Relaxed surfaces of CuRhSb2Mg2 (I-42d)

Miller indices refer to the conventional cell with roughly a = 6.2 Å, c = 12.3 Å. A slab's termination, or an adsorbate's site, needn't be the most stable one. Unless it was free, the lattice is the bulk crystal's, which may come from another functional.

A (110) slab (4 Cu, 8 Mg, 4 Rh and 8 Sb atoms), relaxed in RPBE:
24
Lattice="7.7208 0 0 -2.5627 7.283 0 0 0 21.0569" pbc="T T F"
Sb -1.27 6.389 7.069
Mg 6.492 0.953 7.218
Sb 3.959 2.703 7.196
Cu 3.766 0.076 7.293
Mg 1.195 4.597 7.342
Rh 6.373 3.7 7.361
Rh 2.613 3.574 9.35
Sb 0.008 2.704 9.394
Sb 2.607 6.35 9.397
Cu -2.514 7.229 9.38
Mg 2.571 0.879 9.488
Mg 5.148 4.548 9.464
Mg 6.429 0.906 11.592
Mg 1.29 4.52 11.568
Sb 3.888 2.709 11.66
Cu -1.233 3.587 11.677
Sb -1.273 6.345 11.662
Rh 1.332 7.216 11.707
Rh 7.655 0.058 13.696
Mg 2.477 0.955 13.715
Cu 2.485 3.717 13.764
Mg 5.211 4.594 13.839
Sb 2.677 6.344 13.861
Sb 0.011 2.748 13.988

A (110) slab with H added as an adsorbate (4 Cu, 1 H, 8 Mg, 4 Rh and 8 Sb atoms), relaxed in RPBE with the first 12 atoms held:
25
Lattice="7.7208 0 0 -2.5627 7.283 0 0 0 21.0569" pbc="T T F"
Sb -1.27 6.389 5.819
Sb 3.959 2.703 5.946
Cu 3.766 0.076 6.043
Mg 6.492 0.953 5.968
Rh 6.373 3.7 6.111
Mg 1.195 4.597 6.092
Sb 0.008 2.704 8.144
Rh 2.613 3.574 8.1
Sb 2.607 6.35 8.147
Cu -2.514 7.229 8.13
Mg 2.571 0.879 8.238
Mg 5.148 4.548 8.214
Mg 1.286 4.534 10.305
Mg 6.499 0.87 10.43
Sb 3.883 2.693 10.411
Cu -1.228 3.561 10.428
Sb -1.257 6.31 10.403
Rh 1.347 7.247 10.403
Mg 2.538 0.839 12.547
Cu 2.446 3.682 12.482
Sb 2.701 6.343 12.55
Rh -2.51 7.138 12.619
Sb 0.003 2.66 12.712
Mg 5.284 4.49 12.675
H -1.163 6.873 13.588

A (110) slab with H added as an adsorbate (4 Cu, 1 H, 8 Mg, 4 Rh and 8 Sb atoms), relaxed in RPBE with the first 12 atoms held:
25
Lattice="7.7208 0 0 -2.5627 7.283 0 0 0 21.0569" pbc="T T F"
Sb -1.27 6.389 5.819
Sb 3.959 2.703 5.946
Cu 3.766 0.076 6.043
Mg 6.492 0.953 5.968
Rh 6.373 3.7 6.111
Mg 1.195 4.597 6.092
Sb 0.008 2.704 8.144
Rh 2.613 3.574 8.1
Sb 2.607 6.35 8.147
Cu -2.514 7.229 8.13
Mg 2.571 0.879 8.238
Mg 5.148 4.548 8.214
Sb 3.896 2.697 10.318
Mg 6.46 0.9 10.372
Cu -1.219 3.59 10.433
Mg 1.382 4.47 10.439
Sb -1.218 6.331 10.442
Rh 1.349 7.217 10.455
Rh 0.007 0.017 12.453
Mg 2.662 1.019 12.607
Sb 2.731 6.297 12.565
Sb 0.054 2.714 12.683
Cu 2.609 3.65 12.734
Mg 5.2 4.449 12.654
H 3.587 2.664 13.568

A (112) slab (4 Cu, 8 Mg, 4 Rh and 8 Sb atoms), relaxed in RPBE with the first 16 atoms held:
24
Lattice="7.7208 0 0 0 8.9246 0 0 0 19.8177" pbc="T T F"
Rh 5.142 0 8.086
Rh 1.281 2.231 8.086
Cu 5.142 4.462 8.086
Cu 1.281 6.693 8.086
Mg 2.574 0.012 8.987
Mg 6.434 2.219 8.987
Mg 2.56 4.451 9.006
Mg 6.42 6.705 9.006
Sb 1.281 2.238 10.812
Sb 5.133 4.469 10.823
Sb 1.273 6.686 10.823
Sb 5.142 8.917 10.812
Cu 2.563 0 11.728
Cu 6.423 2.231 11.728
Rh 2.563 4.462 11.728
Rh 6.423 6.693 11.728
Sb 7.704 0.033 7.281
Sb 3.844 2.198 7.281
Sb 7.715 4.441 7.283
Sb 3.854 6.715 7.283
Mg 3.841 2.249 12.543
Mg 7.716 4.47 12.531
Mg 3.856 6.686 12.531
Mg 7.701 8.906 12.543

A (112) slab (4 Cu, 8 Mg, 4 Rh and 8 Sb atoms), relaxed in RPBE with the first 12 atoms held:
24
Lattice="7.7208 0 0 0 8.9246 0 0 0 19.8177" pbc="T T F"
Sb 7.704 0.033 6.031
Sb 3.844 2.198 6.031
Sb 7.715 4.441 6.033
Sb 3.854 6.715 6.033
Rh 5.142 0 6.836
Rh 1.281 2.231 6.836
Cu 5.142 4.462 6.836
Cu 1.281 6.693 6.836
Mg 2.574 0.012 7.737
Mg 6.434 2.219 7.737
Mg 2.56 4.451 7.756
Mg 6.42 6.705 7.756
Sb 1.307 2.241 9.588
Sb 5.168 8.914 9.588
Sb 5.182 4.451 9.733
Sb 1.322 6.705 9.733
Rh 2.599 4.457 10.428
Rh 6.459 6.699 10.428
Cu 2.595 0.019 10.495
Cu 6.456 2.212 10.495
Mg 3.861 2.24 11.327
Mg 0.044 4.461 11.294
Mg 3.904 6.694 11.294
Mg 0.001 8.915 11.327

A (112) slab (4 Cu, 8 Mg, 4 Rh and 8 Sb atoms), relaxed in RPBE with the first 12 atoms held:
24
Lattice="7.7208 0 0 0 8.9246 0 0 0 19.8177" pbc="T T F"
Mg 3.841 2.249 6.025
Mg 7.716 4.47 6.037
Mg 3.856 6.686 6.037
Mg 7.701 8.906 6.025
Cu 2.563 0 6.84
Cu 6.423 2.231 6.84
Rh 2.563 4.462 6.84
Rh 6.423 6.693 6.84
Sb 5.133 4.469 7.744
Sb 1.273 6.686 7.744
Sb 1.281 2.238 7.756
Sb 5.142 8.917 7.756
Mg 6.344 2.328 9.63
Mg 2.56 4.517 9.587
Mg 6.42 6.639 9.587
Mg 2.483 8.828 9.63
Rh 5.103 0.003 10.421
Rh 1.242 2.228 10.421
Cu 5.09 4.488 10.714
Cu 1.23 6.667 10.714
Sb 7.634 0.061 11.284
Sb 3.774 2.17 11.284
Sb 7.703 4.407 11.38
Sb 3.843 6.748 11.38

A (112) slab with H added as an adsorbate (4 Cu, 1 H, 8 Mg, 4 Rh and 8 Sb atoms), relaxed in RPBE with the first 12 atoms held:
25
Lattice="7.7208 0 0 0 8.9246 0 0 0 19.8177" pbc="T T F"
Sb 7.704 0.033 6.031
Sb 3.844 2.198 6.031
Sb 7.715 4.441 6.033
Sb 3.854 6.715 6.033
Rh 5.142 0 6.836
Rh 1.281 2.231 6.836
Cu 5.142 4.462 6.836
Cu 1.281 6.693 6.836
Mg 2.574 0.012 7.737
Mg 6.434 2.219 7.737
Mg 2.56 4.451 7.756
Mg 6.42 6.705 7.756
Sb 5.168 -0.001 9.59
Sb 1.316 2.251 9.554
Sb 5.171 4.452 9.706
Sb 1.326 6.713 9.695
Rh 6.459 6.684 10.402
Cu 2.604 0.027 10.479
Cu 6.46 2.234 10.47
Rh 2.62 4.458 10.59
Mg 0.072 4.475 11.333
Mg 3.908 6.689 11.331
Mg 0.002 8.916 11.278
Mg 3.864 2.258 11.37
H 1.98 4.239 12.13

A (112) slab with H added as an adsorbate (4 Cu, 1 H, 8 Mg, 4 Rh and 8 Sb atoms), relaxed in RPBE with the first 12 atoms held:
25
Lattice="7.7208 0 0 0 8.9246 0 0 0 19.8177" pbc="T T F"
Sb 7.704 0.033 6.031
Sb 3.844 2.198 6.031
Sb 7.715 4.441 6.033
Sb 3.854 6.715 6.033
Rh 5.142 0 6.836
Rh 1.281 2.231 6.836
Cu 5.142 4.462 6.836
Cu 1.281 6.693 6.836
Mg 2.574 0.012 7.737
Mg 6.434 2.219 7.737
Mg 2.56 4.451 7.756
Mg 6.42 6.705 7.756
Sb 5.132 8.896 9.54
Sb 1.272 2.233 9.558
Sb 5.151 4.413 9.749
Sb 1.283 6.684 9.734
Rh 2.575 4.43 10.424
Rh 6.409 6.677 10.427
Cu 6.41 2.191 10.489
Cu 2.556 0 10.557
Mg 3.8 2.18 11.342
Mg 0.025 4.438 11.301
Mg 3.878 6.666 11.266
Mg 7.653 8.908 11.265
H 2.899 0.462 12.07

A (102) slab (8 Cu, 16 Mg, 8 Rh and 16 Sb atoms), relaxed in RPBE:
48
Lattice="6.3106 0 0 0 17.8351 0 0 0 21.0516" pbc="T T F"
Sb 4.754 6.636 7.113
Sb 4.829 11.048 7.107
Sb 4.739 15.633 7.072
Sb 4.737 2.296 7.159
Mg 1.623 6.648 7.195
Cu 6.158 13.365 7.225
Cu 6.154 0.056 7.301
Mg 1.576 2.298 7.285
Rh 6.241 8.818 7.332
Mg 1.509 11.068 7.251
Rh 6.259 4.483 7.391
Mg 1.444 15.642 7.363
Rh 3.233 11.122 9.286
Sb 1.636 13.346 9.326
Sb 1.613 0.019 9.42
Cu 3.228 6.663 9.395
Sb 1.609 8.888 9.366
Mg 4.747 8.889 9.43
Mg 4.724 13.375 9.407
Rh 3.206 15.605 9.358
Cu 3.225 2.241 9.451
Sb 1.576 4.472 9.459
Mg 4.789 4.459 9.524
Mg 4.735 17.83 9.502
Mg 1.634 11.136 11.528
Mg 1.58 15.6 11.549
Mg 1.569 2.22 11.644
Mg 1.592 6.706 11.621
Sb 4.732 11.123 11.593
Cu 0.07 13.354 11.6
Sb 4.768 15.576 11.632
Sb 4.791 2.249 11.725
Sb 4.764 6.708 11.686
Cu 0.073 8.932 11.656
Rh 0.051 17.825 11.694
Rh 0.078 4.473 11.765
Rh 3.085 6.777 13.72
Rh 3.104 11.112 13.661
Mg 4.599 17.788 13.689
Cu 3.003 2.231 13.826
Mg 4.664 4.527 13.8
Mg 4.731 13.297 13.767
Cu 2.999 15.539 13.75
Sb 1.673 4.548 13.944
Mg 4.778 8.947 13.856
Sb 1.598 8.959 13.939
Sb 1.582 13.299 13.893
Sb 1.584 17.798 13.98

A (102) slab with H added as an adsorbate (8 Cu, 1 H, 16 Mg, 8 Rh and 16 Sb atoms), relaxed in RPBE with the first 24 atoms held:
49
Lattice="6.3106 0 0 0 17.8351 0 0 0 21.0516" pbc="T T F"
Sb 4.739 15.633 5.822
Sb 4.737 2.296 5.909
Mg 1.623 6.648 5.945
Sb 4.754 6.636 5.863
Sb 4.829 11.048 5.857
Mg 1.576 2.298 6.035
Mg 1.509 11.068 6.001
Cu 6.158 13.365 5.975
Cu 6.154 0.056 6.051
Rh 6.259 4.483 6.141
Rh 6.241 8.818 6.082
Mg 1.444 15.642 6.113
Rh 3.233 11.122 8.036
Cu 3.228 6.663 8.145
Sb 1.609 8.888 8.116
Sb 1.636 13.346 8.076
Rh 3.206 15.605 8.108
Sb 1.613 0.019 8.17
Cu 3.225 2.241 8.201
Sb 1.576 4.472 8.209
Mg 4.747 8.889 8.18
Mg 4.724 13.375 8.157
Mg 4.789 4.459 8.274
Mg 4.735 17.83 8.252
Mg 1.677 11.134 10.326
Sb 4.753 11.124 10.297
Cu 0.068 13.337 10.343
Mg 1.58 15.59 10.303
Mg 1.572 2.226 10.396
Mg 1.598 6.715 10.375
Sb 4.783 6.723 10.438
Cu 0.069 8.95 10.4
Sb 4.78 15.568 10.382
Rh 0.055 17.827 10.445
Sb 4.796 2.252 10.481
Rh 0.082 4.478 10.516
Mg 4.605 17.782 12.441
Rh 3.115 6.798 12.455
Rh 3.291 11.106 12.534
Cu 3.029 15.513 12.478
Cu 3.008 2.232 12.567
Mg 4.674 4.536 12.554
Sb 1.621 8.987 12.643
Sb 1.615 13.277 12.598
Mg 4.839 13.254 12.604
Sb 1.682 4.568 12.698
Mg 4.864 8.959 12.708
Sb 1.594 17.78 12.727
H 4.766 11.137 13.305

A (102) slab with H added as an adsorbate (8 Cu, 1 H, 16 Mg, 8 Rh and 16 Sb atoms), relaxed in RPBE with the first 24 atoms held:
49
Lattice="6.3106 0 0 0 17.8351 0 0 0 21.0516" pbc="T T F"
Sb 4.739 15.633 5.822
Sb 4.737 2.296 5.909
Mg 1.623 6.648 5.945
Sb 4.754 6.636 5.863
Sb 4.829 11.048 5.857
Mg 1.576 2.298 6.035
Mg 1.509 11.068 6.001
Cu 6.158 13.365 5.975
Cu 6.154 0.056 6.051
Rh 6.259 4.483 6.141
Rh 6.241 8.818 6.082
Mg 1.444 15.642 6.113
Rh 3.233 11.122 8.036
Cu 3.228 6.663 8.145
Sb 1.609 8.888 8.116
Sb 1.636 13.346 8.076
Rh 3.206 15.605 8.108
Sb 1.613 0.019 8.17
Cu 3.225 2.241 8.201
Sb 1.576 4.472 8.209
Mg 4.747 8.889 8.18
Mg 4.724 13.375 8.157
Mg 4.789 4.459 8.274
Mg 4.735 17.83 8.252
Mg 1.632 11.153 10.284
Sb 4.797 15.585 10.281
Mg 1.577 2.205 10.405
Mg 1.599 6.702 10.385
Sb 4.782 6.704 10.442
Cu 0.079 8.941 10.413
Sb 4.738 11.155 10.353
Cu 0.053 13.394 10.385
Mg 1.697 15.611 10.433
Rh 0.051 17.792 10.447
Sb 4.804 2.213 10.505
Rh 0.09 4.456 10.518
Rh 3.127 11.158 12.404
Rh 3.108 6.76 12.47
Cu 3.061 2.168 12.562
Mg 4.684 4.515 12.553
Mg 4.784 8.956 12.6
Sb 1.576 13.315 12.619
Mg 4.726 17.572 12.58
Sb 1.695 4.516 12.689
Sb 1.634 8.974 12.677
Mg 4.756 13.457 12.655
Sb 1.606 17.767 12.708
Cu 3.077 15.527 12.778
H 4.499 15.418 13.545
